Computed properties of Ta2W4GaB7 (C2)

Ta2W4GaB7 was derived from TaW2B4 (Immm; itself a constructed crystal) by replacing 12.5% of the B by Ga in an ordered pattern.

We optimised the atoms and lattice with plane-wave r2SCAN in VASP, keeping the symmetry. For comparison we relaxed it with PBEsol (VASP) and the machine-learned potential PET-OMAD-S.

Computing times, on virtual CPUs of a shared Intel Xeon server
Method | k-points | One run
r2SCAN (VASP) | 7×7×7 | 2.7 min on 8 CPUs
PBEsol (VASP) | 7×7×7 | 2.4 min on 4 CPUs
PET-OMAD-S | n/a | under 1 s on 1 CPU
One run is the wall time to compute the 14-atom cell from scratch, at fixed geometry with those k-points, plus any analysis of its bands, orbitals and charges, which differs between methods.

The density of states is a broadened average over interpolated bands, and can be 20% or more from the value at the Fermi level itself.

data_Ta2W4GaB7
_symmetry_space_group_name_H-M 'C2'
_symmetry_Int_Tables_number 5
_cell_length_a 4.55
_cell_length_b 14.338
_cell_length_c 4.546
_cell_angle_alpha 90
_cell_angle_beta 91.73
_cell_angle_gamma 90
loop_
_atom_site_label
_atom_site_fract_x
_atom_site_fract_y
_atom_site_fract_z
Ga1 0 0.9331 0.5
B1 0 0.4336 0
B2 0 0.5658 0
B3 0 0.0776 0.5
B4 0.2331 0.355 0.2304
B5 0.2512 0.6378 0.2475
Ta1 0 0.0104 0
Ta2 0 0.5105 0.5
W1 0.2588 0.1849 0.2463
W2 0.236 0.3068 0.7592

At 0 K, PET-OMAD-S finds no imaginary vibration in a supercell of 56 atoms.

Property | Method and value
Formation energy (eV/atom) | r2SCAN gives −0.215, PBEsol gives −0.268, PET-OMAD-S gives −0.283
Volume per atom (Å³) | r2SCAN gives 10.59, PBEsol gives 10.49, PET-OMAD-S gives 10.52
Bulk modulus (GPa) | PET-OMAD-S gives 275
Density of states within 0.4 eV of E_F (states/eV per atom) | r2SCAN gives 0.31, PBEsol gives 0.33

It has no band gap in r2SCAN, and the states at the Fermi level are mainly W d and Ta d.